Relaxed structures from a DFT study of La on Hf's site in a stack of monoclinic HfO2(010) between Mo(110) electrodes with 5.6 more O per nm²

They can include metastable forms and reference structures, such as a clean host or a free molecule. Learned potentials proposed many of the starting structures, and made any amorphous part.

A periodic cell (Hf55LaMo75O124), relaxed in r2SCAN:
255
Lattice="10.59 0 0 -1.6816 10.0883 0 -0.1836 -0.7258 30.254" pbc="T T T"
Mo 7.863 5.636 0.018
Mo 7.57 0.491 0.106
Mo 4.986 2.482 0.058
Mo 7.639 3.084 0.103
Mo -0.199 3.827 0.135
Mo -0.062 6.45 0.075
Mo 8.132 8.339 0.059
Mo 0.211 9.099 0.118
Mo 3.754 3.433 2.141
Mo 3.998 6.118 2.129
Mo 4.23 8.784 2.123
Mo 0.778 0.038 2.158
Mo 3.489 0.718 2.178
Mo 6.183 1.382 2.157
Mo 8.966 2.089 2.244
Mo 1.03 2.713 2.178
Mo 6.451 4.104 2.249
Mo 9.139 4.774 2.249
Mo 1.302 5.443 2.224
Mo 6.667 6.785 2.217
Mo -1.173 7.418 2.226
Mo 1.533 8.095 2.21
Mo 6.995 9.492 2.152
Mo 7.42 0.408 4.384
Mo 10.119 1.07 4.396
Mo 2.256 1.748 4.383
Mo 4.953 2.419 4.372
Mo 7.669 3.099 4.387
Mo -0.194 3.767 4.429
Mo 2.518 4.457 4.385
Mo 5.195 5.106 4.403
Mo 7.931 5.78 4.432
Mo 0.053 6.445 4.437
Mo 2.778 7.141 4.404
Mo 5.483 7.798 4.387
Mo 8.201 8.476 4.425
Mo 0.309 9.134 4.416
Mo 3.031 9.809 4.367
Mo 6.208 1.385 6.51
Mo 1.069 2.771 6.54
Mo 0.779 0.039 6.646
Mo 3.502 0.751 6.585
Mo 8.926 2.069 6.602
Mo 3.733 3.442 6.642
Mo 6.411 4.096 6.561
Mo 9.173 4.78 6.622
Mo 6.681 6.781 6.61
Mo 1.534 8.143 6.624
Mo 4.253 8.819 6.609
Mo 6.963 9.449 6.618
Mo 1.277 5.465 6.657
Mo 3.974 6.133 6.654
Mo -1.192 7.433 6.68
Mo 10.209 1.302 8.67
Mo 5.03 2.362 8.707
Mo 7.587 2.953 8.682
Mo 7.866 5.642 8.732
Mo 0.265 9.198 8.727
Mo 3.079 9.844 8.652
Mo 7.415 0.407 8.824
Mo 2.251 1.732 8.786
Mo 2.412 4.322 8.816
Mo 5.28 5.116 8.834
Mo 5.459 7.773 8.842
Mo -0.2 3.913 8.856
Mo 0.079 6.55 8.939
Mo 2.702 7.232 8.874
Mo 8.005 8.441 8.896
O 9.32 0.098 9.969
O 3.552 5.471 10.053
O 9.421 5.427 10.199
O -0.918 8.145 10.204
O -0.247 2.539 10.524
O 2.39 2.922 10.52
O 4.052 7.948 10.493
O 2.125 0.274 10.601
O 6.527 5.278 10.58
O 1.367 7.115 10.63
O 6.795 7.869 10.56
O 4.992 2.81 10.661
O 7.757 2.959 10.665
O 7.008 0.384 10.91
Hf 8.798 1.432 11.532
Hf 3.648 1.492 11.502
Hf 8.043 6.439 11.532
Hf 2.912 6.454 11.743
Hf 0.296 8.693 11.89
Hf 0.967 3.445 11.963
Hf 6.325 3.636 11.974
Hf 5.463 8.764 11.969
O 2.081 9.718 12.449
O 2.607 4.69 12.606
O 8.876 -0.3 12.655
O 7.955 4.81 12.721
O -1.18 7.375 12.853
O 2.253 2.2 13.03
O -0.413 2.257 13.035
O 4.894 2.298 13.075
O 7.545 2.295 13.116
O 6.754 7.316 13.085
O 4.118 7.406 13.057
O 1.487 7.368 13.153
O 0.067 4.766 13.289
O 5.29 4.84 13.308
O 1.041 -0.316 13.379
O 6.304 -0.299 13.56
Hf 3.68 3.692 14.116
Hf 8.97 3.706 14.107
Hf 8.17 8.72 14.062
Hf 2.859 8.787 14.165
Hf 0.154 6.45 14.533
Hf 5.455 6.488 14.543
Hf 0.962 1.374 14.569
Hf 6.27 1.455 14.592
O 4.465 0.434 15.186
O 9.826 0.357 15.181
O 3.697 5.432 15.19
O 9.015 5.433 15.201
O 2.382 2.804 15.554
O 7.698 2.845 15.564
O 5.048 2.884 15.63
O -1.044 7.86 15.616
O 1.578 7.87 15.629
O 6.889 7.884 15.566
O -0.247 2.816 15.658
O 4.219 7.866 15.662
O 1.045 5.395 15.997
O 6.358 5.451 16.014
O 1.84 0.38 16.085
O 7.123 0.433 16.155
Hf 3.597 1.459 16.722
Hf 8.934 1.453 16.708
Hf 2.789 6.452 16.706
Hf 8.112 6.508 16.701
Hf 6.347 3.754 17.13
Hf 5.518 8.69 17.119
Hf 1.039 3.675 17.152
Hf 0.216 8.723 17.152
O 3.657 -0.314 17.783
O 8.93 -0.29 17.801
O 2.774 4.706 17.777
O 8.089 4.839 17.819
O 4.841 2.421 18.07
O 7.699 2.467 18.125
O -0.345 2.297 18.189
O 4.059 7.178 18.167
O -1.21 7.37 18.167
O 2.251 2.287 18.268
O 1.416 7.327 18.279
O 6.737 7.348 18.256
O 0.155 4.75 18.645
O 1.013 -0.328 18.695
O 5.473 4.73 18.699
O 4.606 9.455 18.694
Hf 3.684 3.706 19.322
Hf 9.009 3.725 19.302
Hf 2.81 8.666 19.311
Hf 8.142 8.742 19.309
La 6.344 1.381 19.665
Hf 5.419 6.494 19.738
Hf 0.976 1.423 19.753
Hf 0.136 6.474 19.773
O 4.344 0.274 20.425
O 9.766 0.409 20.365
O 3.654 5.452 20.384
O 8.981 5.466 20.393
O 2.384 2.799 20.782
O 1.536 7.828 20.816
O 6.85 7.88 20.787
O -0.217 2.821 20.87
O 7.808 2.922 20.865
O 4.193 7.842 20.932
O -1.093 7.881 20.881
O 4.941 2.899 20.956
O 1.791 0.409 21.349
O 1.037 5.405 21.265
O 6.32 5.45 21.268
O 7.218 0.375 21.502
Hf 3.616 1.415 21.9
Hf 8.949 1.427 21.944
Hf 2.784 6.467 21.934
Hf 8.068 6.489 21.906
Hf 1.062 3.649 22.332
Hf 6.349 3.686 22.311
Hf 0.21 8.726 22.356
Hf 5.513 8.704 22.387
O 9.017 -0.334 23.05
O 2.809 4.713 23
O 8.091 4.767 23.002
O 3.64 -0.315 23.057
O 4.929 2.245 23.411
O -0.343 2.267 23.414
O -1.207 7.343 23.403
O 2.285 2.282 23.505
O 7.586 2.31 23.47
O 1.429 7.324 23.459
O 4.055 7.318 23.471
O 6.729 7.316 23.48
O 0.163 4.717 23.835
O 6.29 -0.361 23.929
O 1.066 -0.345 23.944
O 5.444 4.708 23.858
Hf 3.704 3.662 24.477
Hf 8.99 3.702 24.462
Hf 8.198 8.736 24.507
Hf 2.861 8.762 24.539
Hf 6.271 1.441 24.915
Hf 0.164 6.429 24.909
Hf 5.444 6.437 24.943
Hf 1.025 1.395 24.997
O 8.999 5.426 25.594
O 9.951 0.313 25.729
O 3.72 5.34 25.656
O 4.597 0.356 25.767
O 7.681 2.874 25.926
O 1.602 7.795 25.949
O 6.929 7.864 25.946
O -0.275 2.813 26.012
O 5.079 2.817 26.036
O 2.374 2.869 26.023
O -1.02 7.835 26.129
O 4.252 7.75 26.231
O 7.286 0.351 26.319
O 2.088 0.363 26.513
O 1.023 5.407 26.462
O 6.391 5.476 26.452
Hf 8.883 1.516 27.055
Hf 2.787 6.361 27.128
Hf 8.151 6.491 27.133
Hf 3.687 1.658 27.158
Hf 0.306 8.65 27.428
Hf 5.681 8.756 27.378
Hf 6.418 3.73 27.512
Hf 0.889 3.602 27.57
O 8.083 4.826 28.251
O 8.701 -0.095 28.427
O 7.402 2.193 28.357
O -0.443 2.221 28.515
O 2.172 2.34 28.547
O 4.732 3.054 28.529
O 6.802 7.382 28.516
O 1.962 7.792 28.487
O 2.154 4.931 28.553
O -0.894 7.199 28.7
O 1.115 -0.286 28.945
O 3.944 0.479 28.865
O 4.218 6.06 28.853
O 4.501 8.784 29.053
Mo 9.936 0.378 30.084
Mo 2.143 0.992 30.211
Mo 2.186 3.662 30.239
Mo 5.02 4.464 30.183
Mo 2.486 6.337 30.174
Mo 5.397 7.069 30.186
Mo 2.68 8.998 30.204

A periodic cell (Hf55LaMo75O124), relaxed in HSE06:
255
Lattice="10.59 0 0 -1.6816 10.0883 0 -0.1836 -0.7258 30.254" pbc="T T T"
Mo 2.349 4.387 -0.002
Mo 7.863 5.647 0.043
Mo 7.598 0.497 0.124
Mo 4.979 2.49 0.09
Mo 7.641 3.083 0.122
Mo -0.054 6.473 0.108
Mo 8.12 8.317 0.082
Mo -0.169 3.828 0.165
Mo 0.199 9.12 0.152
Mo 3.759 3.436 2.149
Mo 4.008 6.115 2.14
Mo 4.227 8.787 2.132
Mo 0.784 0.039 2.166
Mo 3.492 0.719 2.188
Mo 6.182 1.384 2.164
Mo 1.027 2.711 2.199
Mo 1.307 5.449 2.241
Mo 6.666 6.782 2.237
Mo -1.165 7.411 2.233
Mo 1.537 8.094 2.225
Mo 7 9.493 2.155
Mo 8.97 2.086 2.256
Mo 6.464 4.098 2.262
Mo 9.145 4.772 2.25
Mo 7.42 0.408 4.392
Mo 10.112 1.071 4.397
Mo 2.258 1.749 4.392
Mo 4.958 2.418 4.373
Mo 7.671 3.105 4.381
Mo -0.191 3.761 4.43
Mo 2.522 4.463 4.387
Mo 5.196 5.101 4.405
Mo 7.938 5.778 4.43
Mo 0.054 6.443 4.434
Mo 2.785 7.148 4.406
Mo 5.489 7.795 4.385
Mo 8.208 8.477 4.431
Mo 0.31 9.131 4.419
Mo 3.035 9.807 4.362
Mo 6.214 1.385 6.496
Mo 1.074 2.764 6.53
Mo 0.781 0.04 6.649
Mo 3.514 0.75 6.582
Mo 8.928 2.072 6.598
Mo 3.741 3.437 6.637
Mo 6.416 4.095 6.554
Mo 9.18 4.782 6.615
Mo 1.289 5.456 6.637
Mo 3.984 6.127 6.648
Mo 6.682 6.778 6.595
Mo 1.538 8.143 6.616
Mo 4.252 8.826 6.61
Mo 6.965 9.446 6.613
Mo -1.186 7.431 6.664
Mo 3.098 9.842 8.63
Mo 10.186 1.311 8.651
Mo 5.043 2.361 8.69
Mo 7.586 2.948 8.67
Mo 7.873 5.64 8.707
Mo 0.273 9.203 8.692
Mo 7.434 0.422 8.802
Mo 2.258 1.74 8.76
Mo -0.202 3.914 8.824
Mo 2.429 4.319 8.783
Mo 5.286 5.116 8.816
Mo 5.477 7.758 8.825
Mo 0.085 6.565 8.917
Mo 2.7 7.225 8.852
Mo 7.997 8.438 8.874
O 9.31 0.086 9.931
O 3.555 5.483 10.013
O -0.897 8.144 10.141
O 9.425 5.437 10.151
O 4.049 7.957 10.442
O -0.254 2.538 10.492
O 2.381 2.925 10.493
O 6.537 5.278 10.541
O 6.792 7.868 10.534
O 2.135 0.272 10.566
O 4.985 2.811 10.634
O 7.747 2.962 10.647
O 1.371 7.11 10.596
O 7.019 0.383 10.878
Hf 8.789 1.434 11.5
Hf 3.633 1.5 11.473
Hf 8.035 6.432 11.507
Hf 2.911 6.454 11.712
Hf 0.958 3.451 11.932
Hf 6.319 3.636 11.95
Hf 0.296 8.7 11.86
Hf 5.467 8.77 11.941
O 2.061 9.728 12.439
O 8.865 -0.295 12.638
O 2.596 4.698 12.582
O 7.945 4.812 12.701
O -1.186 7.386 12.816
O 2.243 2.215 13.008
O -0.419 2.267 13.01
O 4.116 7.411 13.026
O 4.886 2.308 13.053
O 7.539 2.304 13.096
O 6.751 7.323 13.062
O 1.483 7.375 13.127
O 1.028 -0.312 13.349
O 0.057 4.767 13.27
O 5.277 4.844 13.284
O 6.286 -0.295 13.527
Hf 8.169 8.724 14.041
Hf 3.676 3.697 14.099
Hf 8.967 3.707 14.09
Hf 2.858 8.79 14.145
Hf 0.957 1.374 14.55
Hf 0.155 6.446 14.517
Hf 5.453 6.486 14.526
Hf 6.265 1.453 14.574
O 4.477 0.428 15.185
O 9.836 0.353 15.173
O 3.702 5.432 15.18
O 9.021 5.43 15.19
O 2.381 2.799 15.541
O -0.249 2.808 15.646
O 7.697 2.837 15.551
O 5.045 2.877 15.615
O -1.044 7.851 15.598
O 1.58 7.862 15.615
O 4.222 7.859 15.646
O 6.891 7.875 15.552
O 1.052 5.394 15.982
O 6.363 5.447 15.997
O 1.849 0.377 16.061
O 7.14 0.425 16.122
Hf 8.928 1.45 16.699
Hf 3.593 1.457 16.712
Hf 2.788 6.451 16.699
Hf 8.108 6.504 16.691
Hf 1.036 3.678 17.144
Hf 6.344 3.752 17.121
Hf 0.213 8.727 17.142
Hf 5.517 8.695 17.11
O 3.635 -0.311 17.785
O 8.914 -0.287 17.805
O 2.762 4.71 17.778
O 8.076 4.837 17.817
O 4.837 2.422 18.066
O 7.688 2.464 18.12
O -0.353 2.306 18.186
O 4.054 7.19 18.165
O -1.216 7.377 18.16
O 2.245 2.295 18.263
O 1.41 7.335 18.275
O 6.731 7.355 18.251
O 0.142 4.752 18.637
O 0.997 -0.324 18.681
O 5.461 4.73 18.689
O 4.581 9.479 18.665
Hf 3.683 3.707 19.321
Hf 9.005 3.725 19.299
Hf 2.808 8.672 19.309
Hf 8.141 8.744 19.307
La 6.338 1.385 19.671
Hf 5.418 6.488 19.738
Hf 0.972 1.421 19.754
Hf 0.135 6.471 19.773
O 4.356 0.273 20.436
O 9.78 0.404 20.378
O 3.663 5.449 20.392
O 8.989 5.46 20.402
O 2.384 2.792 20.786
O 1.539 7.821 20.82
O 6.854 7.87 20.792
O -0.216 2.812 20.878
O 7.807 2.911 20.869
O 4.199 7.836 20.933
O -1.09 7.87 20.887
O 4.941 2.89 20.961
O 1.802 0.403 21.346
O 1.044 5.403 21.265
O 6.33 5.446 21.267
O 7.232 0.369 21.492
Hf 3.613 1.411 21.907
Hf 2.782 6.463 21.939
Hf 8.068 6.483 21.915
Hf 8.948 1.424 21.953
Hf 1.06 3.652 22.342
Hf 6.349 3.687 22.319
Hf 0.211 8.726 22.366
Hf 5.515 8.707 22.395
O 2.797 4.714 23.015
O 8.081 4.766 23.021
O 3.629 -0.314 23.074
O 9.004 -0.332 23.071
O -0.349 2.274 23.432
O 4.924 2.251 23.426
O -1.21 7.35 23.421
O 2.278 2.289 23.516
O 7.58 2.314 23.481
O 1.426 7.33 23.474
O 4.052 7.325 23.482
O 6.726 7.322 23.492
O 0.153 4.718 23.847
O 6.277 -0.356 23.933
O 5.432 4.709 23.862
O 1.056 -0.342 23.954
Hf 3.701 3.662 24.49
Hf 8.987 3.701 24.482
Hf 8.197 8.74 24.525
Hf 2.857 8.763 24.555
Hf 6.267 1.438 24.932
Hf 0.162 6.424 24.931
Hf 1.024 1.391 25.019
Hf 5.44 6.433 24.955
O 9.007 5.422 25.621
O 3.727 5.337 25.673
O 9.958 0.312 25.751
O 4.605 0.352 25.791
O 7.68 2.864 25.947
O -0.275 2.805 26.047
O 2.377 2.853 26.042
O 1.604 7.784 25.973
O 6.928 7.862 25.968
O 5.075 2.809 26.061
O -1.016 7.825 26.168
O 7.289 0.349 26.339
O 4.257 7.74 26.251
O 2.097 0.35 26.539
O 1.029 5.4 26.486
O 6.399 5.47 26.459
Hf 8.88 1.51 27.084
Hf 3.683 1.657 27.185
Hf 2.791 6.35 27.15
Hf 8.137 6.487 27.153
Hf 5.676 8.755 27.406
Hf 6.413 3.729 27.54
Hf 0.316 8.641 27.465
Hf 0.882 3.604 27.61
O 8.056 4.838 28.287
O 7.416 2.212 28.385
O 8.687 -0.096 28.455
O 6.798 7.388 28.54
O 1.996 7.782 28.509
O -0.438 2.189 28.56
O 2.171 2.344 28.574
O 4.735 3.046 28.562
O 2.17 4.924 28.576
O -0.886 7.211 28.762
O 3.924 0.487 28.921
O 4.224 6.046 28.905
O 1.133 -0.285 28.98
O 4.515 8.78 29.099
Mo 9.938 0.395 30.092
Mo 2.158 1.001 30.225
Mo 5.021 4.482 30.211
Mo 2.479 6.347 30.183
Mo 5.411 7.068 30.208
Mo 2.68 8.995 30.228
